Relaxed surfaces of PrTaO4 (P21/c)

Miller indices refer to the conventional cell with roughly a = 7.6 Å, b = 5.5 Å, c = 7.8 Å, beta = 100.3°. A slab's termination, or an adsorbate's site, needn't be the most stable one. Unless it was free, the lattice is the bulk crystal's, which may come from another functional.

A (012) slab (64 O, 16 Pr and 16 Ta atoms), relaxed in r2SCAN:
96
Lattice="7.6365 0 0 -1.4199 13.4513 0 0 0 28.4312" pbc="T T F"
O 5.155 12.157 7.935
O 7.453 1.489 8.345
O 6.329 8.276 8.551
O 3.332 2.592 8.742
O 3.458 7.53 8.688
O 1.604 4.96 8.767
Ta 6.273 0.157 9.025
O 0.731 11.935 9.059
O 4.623 5.05 9.248
Pr 6.414 10.61 9.217
Ta 5.115 7.042 9.312
Pr 7.042 3.769 9.434
Pr 1.978 0.85 9.492
O 3.009 13.019 9.532
Pr 1.247 7.255 9.614
Ta 2.954 4.082 9.743
O 6.871 6.057 9.978
O 1.188 9.636 10.132
Ta 2.236 11.257 10.116
O 6.007 12.934 10.292
O 5.791 1.786 10.389
O 3.95 10.359 10.45
O 1.333 3.024 10.489
O 2.64 5.865 11.133
O 4.997 7.724 11.055
O 3.708 3.239 11.594
O 6.278 10.413 11.569
O 6.563 3.884 11.805
O 1.909 0.616 11.862
O 1.878 11.662 11.88
O 0.679 7.481 12.044
Ta 5.362 2.407 12.121
Ta 4.634 9.432 12.214
Pr 6.393 6.192 12.407
Pr 5.601 12.729 12.629
O 4.683 0.525 12.685
O 2.961 8.512 12.669
Pr 0.577 9.733 12.724
Pr 1.304 2.862 12.846
Ta 2.334 6.571 12.849
O 6.989 1.585 13.111
Ta 1.534 13.296 13.25
O 1.085 5.206 13.371
O 5.86 8.497 13.36
O 4.327 10.809 13.493
O 3.959 5.846 13.617
O -0.047 12.107 13.653
O 5.053 3.221 14.068
O 2.583 1.339 14.363
O 6.264 5.904 14.778
O 2.258 12.165 14.815
O 1.889 7.202 14.938
O 0.356 9.514 15.071
O 5.131 12.805 15.06
Ta 4.682 4.716 15.181
O 0.647 2.975 15.321
Pr 6.332 1.698 15.586
Ta 3.883 11.44 15.582
O 2.953 4.035 15.746
Pr 5.64 8.279 15.707
Pr 0.615 5.282 15.802
O 3.255 9.499 15.762
Pr -0.176 11.819 16.024
Ta 1.583 8.58 16.217
Ta 2.275 2.153 16.311
O 5.538 10.531 16.387
O 1.074 0.676 16.626
O 5.727 3.944 16.569
O 4.339 6.349 16.551
O 3.929 1.321 16.838
O -0.061 7.599 16.862
O 3.576 12.146 17.298
O 1.219 10.288 17.377
O 6.303 1.536 17.942
O 1.845 2.774 18.042
O 2.267 7.652 17.982
O 0.209 5.078 18.139
Ta 3.98 6.754 18.316
O 5.029 8.375 18.299
O -0.655 11.955 18.453
Ta 4.683 0.478 18.689
Pr 4.97 10.757 18.817
Pr 5.659 3.71 18.939
O 3.207 4.992 18.899
Pr 0.595 0.791 18.997
Ta 1.102 10.969 19.119
Pr -0.198 7.401 19.214
O 1.594 12.961 19.184
Ta 1.363 4.403 19.406
O 5.486 6.076 19.372
O 4.304 1.968 19.689
O 2.758 10.481 19.743
O 4.613 13.051 19.664
O -0.113 9.736 19.881
O 0.183 3.071 20.087
O 1.062 5.854 20.496

A (100) slab (32 O, 8 Pr and 8 Ta atoms), relaxed in r2SCAN:
48
Lattice="5.538 0 0 0 7.7638 0 0 0 28.811" pbc="T T F"
O 5.508 1.302 7.848
O 2.799 5.184 7.848
O 2.743 1.607 8.178
O 0.026 5.489 8.178
Pr 1.284 3.435 8.43
Pr 1.485 7.317 8.43
Ta 4.251 1.39 9.297
Ta 4.056 5.272 9.297
O 4.621 3.336 9.397
O 3.686 7.218 9.397
O 0.493 0.771 10.279
O 2.276 4.653 10.279
O 3.257 1.633 11.057
O 5.05 5.515 11.057
Ta 1.496 1.114 11.934
O 0.864 2.995 11.889
Ta 1.273 4.996 11.934
O 1.905 6.877 11.889
O 0.069 0.8 13.172
Pr 4.291 2.905 13.22
O 2.7 4.681 13.172
Pr 4.016 6.787 13.22
O 2.687 1.151 13.538
O 0.082 5.033 13.538
O 5.456 2.731 15.273
O 2.851 6.613 15.273
Pr 1.522 0.977 15.591
O 2.838 3.082 15.639
Pr 1.247 4.859 15.591
O 5.469 6.964 15.639
O 3.633 0.887 16.922
Ta 4.265 2.768 16.876
O 4.674 4.769 16.922
Ta 4.042 6.649 16.876
O 0.488 2.249 17.754
O 2.281 6.131 17.754
O 3.262 3.111 18.532
O 5.045 6.993 18.532
O 1.852 0.546 19.414
O 0.917 4.428 19.414
Ta 1.482 2.492 19.514
Ta 1.287 6.374 19.514
Pr 4.053 0.447 20.381
Pr 4.254 4.329 20.381
O 5.512 2.275 20.633
O 2.795 6.157 20.633
O 2.739 2.58 20.963
O 0.03 6.462 20.963

A (011) slab (48 O, 12 Pr and 12 Ta atoms), relaxed in r2SCAN:
72
Lattice="7.6365 0 0 -1.4199 9.4303 0 0 0 30.0959" pbc="T T F"
O 6.526 1.515 7.688
O 3.505 1.572 8.18
Ta 5.172 1.143 8.858
Pr 1.156 1.335 8.899
O 0.209 8.515 8.974
O 3.269 8.705 9.373
O 6.104 5.147 9.779
O 1.983 6.292 9.757
O 6.918 0.458 10.008
Pr 5.636 7.613 10.09
Ta 1.584 8.025 10.219
O 5.187 2.483 10.261
O 2.745 0.691 10.903
Ta 4.911 4.332 10.971
O 0.79 2.568 11.056
Pr 0.72 4.94 11.136
O -0.013 7.314 11.261
O 3.06 3.73 11.419
O 4.439 6.085 11.648
Pr 6.556 1.442 12.099
Ta 2.436 1.983 12.222
O 2.391 7.846 12.174
O 6.083 3.92 12.327
O 5.255 8.486 12.345
O 1.129 0.921 13.188
Ta 3.943 7.359 13.202
O 3.999 1.601 13.299
O 0.569 5.595 13.338
Pr -0.128 7.91 13.564
O 1.942 3.318 13.995
O 3.298 5.737 14.239
O 5.613 6.741 14.297
O 6.296 1.94 14.464
Pr 5.454 4.398 14.624
O 3.621 8.654 14.594
Ta 1.564 5.013 14.829
Ta 4.653 1.165 15.267
Pr 0.763 1.78 15.471
O 1.175 6.954 15.502
O -0.079 4.238 15.632
O -0.816 8.867 15.799
O 2.919 0.441 15.857
O 4.275 2.86 16.101
Pr 4.925 7.698 16.532
O 5.647 0.583 16.758
O 2.217 4.577 16.797
O 5.088 5.257 16.908
Ta 0.854 8.249 16.894
O 0.133 2.258 17.769
O -0.458 7.123 17.751
Ta 3.781 4.195 17.874
O 2.406 7.763 17.922
Pr -0.34 4.736 17.997
O 1.777 0.093 18.448
O 3.156 2.448 18.677
O 4.809 8.294 18.835
Pr 5.497 1.238 18.96
O 5.426 3.61 19.039
Ta 1.306 1.846 19.125
O 3.472 5.487 19.193
O 1.03 3.695 19.835
Ta 3.213 7.583 19.877
Pr -0.839 7.995 20.006
O -0.701 5.72 20.088
O 0.113 1.031 20.317
O 2.814 9.316 20.339
O 1.528 6.903 20.723
O 4.588 7.093 21.122
Pr 5.061 4.843 21.197
Ta 1.045 5.035 21.238
O 2.712 4.606 21.916
O -0.309 4.663 22.408

A (11-2) slab (64 O, 16 Pr and 16 Ta atoms), relaxed in r2SCAN:
96
Lattice="9.4332 0 0 1.7814 11.1536 0 0 0 28.4362" pbc="T T F"
O 2.805 3.573 8.096
O 5.416 2.325 8.514
O 8.311 5.695 8.648
O 1.318 7.421 8.64
O 4.502 9.153 8.724
O 5.129 6.235 8.897
O 7.197 8.207 8.869
Pr 2.899 5.719 9.241
Ta 8.894 7.345 9.189
Ta 3.712 2.504 9.262
O 9.294 0.653 9.352
Pr 6.517 0.305 9.475
Ta 5.437 7.961 9.732
Pr 2.342 9.474 9.719
O 9.366 9.363 9.841
Pr 6.629 4.434 9.874
O 4.075 0.637 10.12
O 7.436 2.163 10.439
O 4.225 3.877 10.403
Ta 9.452 2.095 10.541
O 1.926 2.412 10.477
O 3.659 7.654 10.677
O 9.039 4.078 10.892
O 8.965 6.884 11.01
O 6.108 9.132 11.259
O 2.019 5.437 11.439
O 6.143 6.346 11.386
O 7.919 11.034 11.753
Ta 5.823 10.947 11.885
O 1.821 9.411 12.031
O 3.925 10.872 12.025
O 9.325 1.314 12.194
Ta 9.712 5.358 12.236
O 6.244 3.869 12.294
Pr 8.975 8.957 12.285
Pr 3.072 3.442 12.553
O 4.322 1.467 12.886
Pr 6.951 1.748 12.969
Pr 3.18 7.468 12.982
Ta 6.168 5.576 13.087
O 10.341 6.97 13.282
O 0.853 3.965 13.403
O 4.167 5.315 13.433
O 8.079 5.747 13.427
Ta 2.404 10.835 13.36
O 5.874 10.169 13.884
O 9.999 10.878 13.887
O 5.617 7.379 13.986
O 1.394 1.081 14.45
O 8.227 8.735 14.549
O 2.919 9.445 14.553
O 8.365 2.713 15.009
O 2.844 3.145 15.004
O 6.159 4.496 15.033
Ta 6.388 8.779 15.077
O 6.103 1.491 15.154
Ta 0.843 2.884 15.349
Pr 3.832 0.993 15.454
Pr 9.493 6.712 15.467
O 2.689 6.993 15.55
Pr 3.939 5.018 15.883
O 0.767 4.592 16.143
Ta 6.733 3.102 16.201
O 7.12 7.146 16.242
Pr 9.251 10.657 16.152
O 4.867 8.742 16.411
O 6.972 10.203 16.406
Ta 2.97 8.667 16.551
O 10.307 8.58 16.683
O 4.992 3.023 16.998
O 0.868 2.114 17.05
O 2.685 10.482 17.177
O 7.479 1.576 17.426
O 7.405 4.382 17.544
O 3.352 0.807 17.759
Ta 6.992 6.366 17.895
O 2.786 4.583 18.033
O 5.085 6.048 17.959
O 9.008 6.297 17.997
O 2.936 7.823 18.316
Pr 9.815 4.027 18.562
O 8.86 10.251 18.595
Ta 1.574 0.5 18.705
Pr 6.45 10.14 18.718
Pr 9.928 8.156 18.961
O 7.15 7.807 19.084
Ta 7.55 1.115 19.247
Pr 4.112 2.742 19.195
Ta 3.299 5.956 19.174
O 1.882 2.226 19.54
O 9.247 0.254 19.567
O 4.29 10.461 19.712
O 5.693 1.039 19.797
O 8.133 2.765 19.788
O 1.595 6.135 19.923
O 4.206 4.887 20.34

A (21-1) slab (64 O, 16 Pr and 16 Ta atoms), relaxed in r2SCAN:
96
Lattice="9.5365 0 0 -1.9676 11.1222 0 0 0 27.7258" pbc="T T F"
O 3.492 3.193 7.565
O 1.744 0.421 7.867
O 6.05 3.899 8.158
O 0.045 6.68 8.341
O 5.202 6.376 8.402
Ta 2.841 1.73 8.535
O -0.43 3.707 8.467
Ta 4.422 4.665 8.61
Pr 7.555 5.613 8.706
O 2.652 5.617 8.853
O 5.211 10.404 9.043
Pr 7.478 10.452 8.976
O 7.114 8.175 9.486
O 2.039 8.389 9.472
O 4.123 1.084 9.703
Ta 1.284 6.619 9.656
O 1.848 2.628 9.81
Pr 4.459 8.308 9.764
O 8.959 1.263 10.213
Ta -0.109 3.201 10.164
Pr 6.484 1.09 10.347
O 4.58 4.308 10.458
O 7.529 3.564 10.666
O 0.497 5.019 10.741
O 7.014 6.117 11.015
O -0.018 7.56 11.068
O -1.246 9.893 11.188
Ta 7.668 7.998 11.35
O 3.567 10.034 11.379
O 2.903 6.966 11.461
Pr 1.271 9.538 11.464
Pr 3.111 2.735 11.921
Ta 6.188 4.498 11.85
O 5.805 8.706 11.869
O 0.661 2.764 12.142
O 5.5 2.711 12.254
O 2.681 0.517 12.481
O 7.315 0.511 12.46
Pr 0.157 0.598 12.744
O 5.028 5.726 12.867
Ta 4.659 9.849 12.988
Ta 3.153 6.43 13.233
O 7.297 4.452 13.343
O 2.613 4.579 13.298
O 7.949 7.695 13.32
Pr 0.128 4.724 13.352
O 1.276 6.868 13.743
O 3.767 8.302 13.821
O 0.697 9.473 13.905
O 3.188 10.907 13.982
Pr 6.304 1.929 14.374
O 3.819 2.073 14.428
O 8.671 2.201 14.382
O 6.052 10.08 14.406
Ta 3.279 0.223 14.493
Ta -0.194 7.926 14.737
O 1.404 0.926 14.858
Pr 6.275 6.055 14.982
O 3.751 6.136 15.245
O -0.883 6.142 15.266
O 0.932 3.942 15.472
O 5.77 3.889 15.584
Pr 3.321 3.918 15.805
Ta 0.244 2.155 15.876
O -1.34 9.069 15.856
O 0.898 7.741 16.347
Pr 3.193 8.237 16.262
O 1.562 10.809 16.265
Ta 6.333 9.777 16.376
O 5.711 7.882 16.538
O 8.955 0.536 16.711
O 4.482 10.215 16.658
O 5.934 1.633 16.985
O 8.44 3.089 17.06
O 1.852 2.345 17.268
Pr -0.052 5.563 17.379
O 7.009 5.389 17.513
Ta 6.541 3.452 17.562
O 4.584 4.025 17.916
O 2.308 5.569 18.023
Pr 0.006 9.467 17.962
Ta 5.148 0.034 18.07
O 6.887 9.6 18.24
O 2.425 9.386 18.254
Pr 6.523 7.323 18.75
O -0.747 7.371 18.682
O 3.78 1.036 18.873
Pr 8.414 1.04 19.019
Ta 2.01 1.987 19.116
Ta 3.591 4.923 19.191
O 1.23 0.277 19.324
O 6.862 2.946 19.259
O 4.419 11.096 19.385
O 0.382 2.754 19.568
O 4.688 6.232 19.859
O 2.94 3.46 20.161

A (10-2) slab (48 O, 12 Pr and 12 Ta atoms), relaxed in r2SCAN:
72
Lattice="5.538 0 0 0 15.8167 0 0 0 26.1886" pbc="T T F"
O 2.225 4.43 7.734
O 0.544 12.338 7.734
Pr 3.985 2.936 8.32
Pr 4.322 10.844 8.32
O 2.682 1.101 8.658
O 0.087 9.009 8.658
O 0.259 6.314 8.759
O 2.51 14.222 8.759
O 5.26 0.905 8.957
O 3.047 8.813 8.957
Ta 1.589 5.057 9.336
Ta 1.18 12.965 9.336
Ta 4.456 7.642 9.406
Ta 3.851 15.55 9.406
O 0.178 3.696 9.708
O 2.591 11.605 9.708
O 3.216 6.131 9.811
O 5.091 14.039 9.811
O 2.782 3.539 10.211
O 5.525 11.448 10.211
Pr 1.332 1.662 10.676
Pr 1.437 9.57 10.676
O 3.434 0.246 11.123
O 4.873 8.154 11.123
O 0.951 5.719 11.407
O 1.818 13.627 11.407
Pr 4.367 4.506 11.724
Pr 3.94 12.414 11.724
O 5.289 2.462 12.301
O 3.018 10.37 12.301
O 2.444 7.881 12.504
O 0.325 15.79 12.504
O 2.651 2.129 12.769
O 0.118 10.038 12.769
Ta 4.13 0.981 13.057
Ta 1.408 6.338 13.131
Ta 4.177 8.89 13.057
Ta 1.361 14.246 13.131
O 2.887 5.19 13.419
O 5.42 13.098 13.419
O 5.213 7.347 13.684
O 3.094 15.255 13.684
O 0.249 4.858 13.888
O 2.52 12.766 13.888
Pr 1.171 2.813 14.465
Pr 1.598 10.722 14.465
O 4.587 1.601 14.782
O 3.72 9.509 14.782
O 2.104 7.074 15.066
O 0.665 14.982 15.066
Pr 4.206 5.658 15.512
Pr 4.101 13.566 15.512
O 2.756 3.78 15.978
O 0.013 11.688 15.978
O 2.322 1.188 16.378
O 0.447 9.097 16.378
O 5.36 3.623 16.481
O 2.947 11.532 16.481
Ta 1.687 7.586 16.782
Ta 1.082 15.495 16.782
Ta 3.949 2.263 16.853
Ta 4.358 10.171 16.853
O 0.278 6.415 17.231
O 2.491 14.323 17.231
O 5.279 1.006 17.43
O 3.028 8.914 17.43
O 2.856 6.219 17.531
O 5.451 14.127 17.531
Pr 1.553 4.384 17.868
Pr 1.216 12.292 17.868
O 3.313 2.89 18.454
O 4.994 10.798 18.454

A (111) slab (48 O, 12 Pr and 12 Ta atoms), relaxed in r2SCAN:
72
Lattice="9.4332 0 0 2.1017 9.3021 0 0 0 26.1233" pbc="T T F"
O 3.206 5.582 7.82
O 10.636 7.335 7.958
O 5.121 7.698 8.144
O 4.393 2.939 8.33
O 7.737 5.542 8.253
Pr 3.529 0.869 8.449
Ta 3.26 7.315 8.377
O 6.178 0.823 8.686
O 1.028 0.073 8.751
Pr 6.619 3.295 8.779
Ta 9.261 6.417 8.85
O 8.81 2.38 9.005
Pr 3.156 4.259 9.835
O 2.223 2.073 10.004
O 10.066 5.23 9.994
O 8.434 7.596 10.015
Ta 0.409 1.339 10.088
O 3.439 6.829 10.148
Pr 6.12 6.87 10.219
O 4.356 0.041 10.391
O 5.428 4.645 10.408
Ta 6.387 0.368 10.468
O 8.298 0.074 10.676
O 6.487 2.222 10.963
O 9.505 2.882 11.568
O 7.603 4.921 11.703
O 1.103 0.453 11.907
Ta 9.538 4.729 12.047
O 2.063 5.031 12.047
Pr 2.272 7.581 12.117
O 4.217 3.062 12.214
Ta 6.009 3.782 12.249
O 5.21 7.619 12.267
Pr 3.347 0.836 12.426
O 7.997 9.128 12.475
O 9.461 6.736 12.651
O 5.325 5.128 13.472
O 6.79 2.736 13.649
Pr 9.338 1.726 13.697
O 9.576 4.246 13.857
Ta 8.778 8.082 13.874
O 10.569 8.803 13.909
Pr 3.081 4.284 14.006
O 3.29 6.833 14.076
Ta 5.248 7.136 14.077
O 2.148 2.11 14.216
O 7.183 6.943 14.421
O 5.281 8.982 14.556
O 6.197 0.341 15.16
O 4.386 2.489 15.447
Ta 6.297 2.194 15.655
O 8.329 2.521 15.733
O 9.358 7.219 15.715
Pr 8.666 4.994 15.904
Ta 2.842 1.224 16.036
O 1.914 5.036 15.976
O 1.029 0.489 16.119
O 6.352 4.269 16.108
O 4.72 6.635 16.13
Pr 2.197 7.605 16.288
O 3.874 0.182 17.119
Ta 5.525 5.448 17.273
Pr 8.167 8.569 17.344
O 6.506 1.739 17.437
O 2.223 2.49 17.372
Pr 9.155 1.693 17.675
Ta 2.093 4.549 17.746
O 10.393 8.925 17.793
O 7.049 6.322 17.871
O 9.665 4.166 17.979
O 4.15 4.53 18.166
O 2.147 6.283 18.303

A (210) slab (64 O, 16 Pr and 16 Ta atoms), relaxed in r2SCAN with the first 40 atoms held:
96
Lattice="7.7638 0 0 1.3966 13.3807 0 0 0 27.8391" pbc="T T F"
O 3.066 8.81 11.732
O 8.273 10.4 11.818
O 2.188 12.622 11.825
Pr 0.984 3.968 12.099
Ta 2.453 10.748 12.057
Ta 6.335 10.908 12.165
Pr 4.866 4.211 12.264
O 4.769 6.706 12.332
O 4.392 11.259 12.399
Pr 2.898 0.373 12.468
Pr 6.78 0.616 12.633
Ta 2.825 7.057 12.567
Ta 6.707 7.216 12.675
O 6.972 5.342 12.907
O 0.887 7.564 12.914
O 6.095 9.155 13
O 1.156 1.871 13.146
O 2.726 5.153 13.239
O 4.673 1.633 13.445
O 6.948 11.927 13.845
O 2.213 10.622 13.995
O 3.091 7.536 14.394
O 5.038 4.015 14.6
O 6.608 7.297 14.693
O 1.669 0.014 14.839
O 6.877 1.604 14.925
O 0.791 3.826 14.932
Ta 1.057 1.952 15.164
Pr 0.984 8.552 15.206
Ta 4.939 2.111 15.272
Pr 4.866 8.795 15.371
O 4.769 11.29 15.44
O 2.995 2.462 15.507
Pr 2.898 4.957 15.575
Pr 6.78 5.2 15.74
Ta 2.825 11.641 15.674
Ta 6.707 11.8 15.782
O 6.972 9.927 16.015
O 8.651 12.149 16.021
O 4.698 0.358 16.107
O 2.064 1.522 7.918
O 4.434 11.588 8.239
O 6.428 8.22 8.293
O 2.836 4.419 8.514
O 8.158 11.634 8.479
O 8.226 6.055 8.594
O 2.269 8.092 8.562
O 4.816 2.268 8.948
Pr 2.508 12.822 8.947
Ta 2.454 6.222 9.023
Pr 4.308 9.427 9.007
Ta 6.457 6.535 9.149
O 4.424 6.636 9.057
Pr 6.245 12.811 9.117
Ta 2.857 2.533 9.221
Pr 8.236 9.601 9.406
O 6.942 0.836 9.718
Ta 6.661 2.696 9.722
O 0.741 3.099 9.713
O 6.124 4.652 9.848
O 2.574 10.663 10.069
O 2.809 0.678 10.184
O 6.079 10.405 10.321
O 6.973 7.378 10.743
O 2.177 6.102 10.864
O 3.06 3.133 11.162
O 6.462 12.795 11.478
O 6.568 2.717 11.604
O 1.196 6.451 16.235
O 2.698 9.754 16.362
O 4.704 6.035 16.677
O 5.587 3.066 16.975
O 0.791 1.79 17.096
O 3.082 12.144 17.518
O 4.955 8.49 17.655
O 6.587 11.886 17.771
O 1.639 4.516 17.991
O 7.023 6.069 18.126
Ta 1.103 6.473 18.117
O 8.586 8.333 18.121
Pr 8.688 12.947 18.433
Ta 4.907 6.636 18.618
Ta 1.307 2.633 18.691
Pr 2.916 9.738 18.722
O 3.34 2.532 18.782
Ta 5.31 2.946 18.816
Pr 4.853 13.122 18.833
O 2.948 6.901 18.891
Pr 6.653 9.727 18.892
O 7.302 3.113 19.245
O 5.495 1.077 19.277
O 4.928 4.749 19.325
O 8.767 10.915 19.36
O 1.336 0.949 19.546
O 4.727 10.961 19.6
O 5.7 7.646 19.921
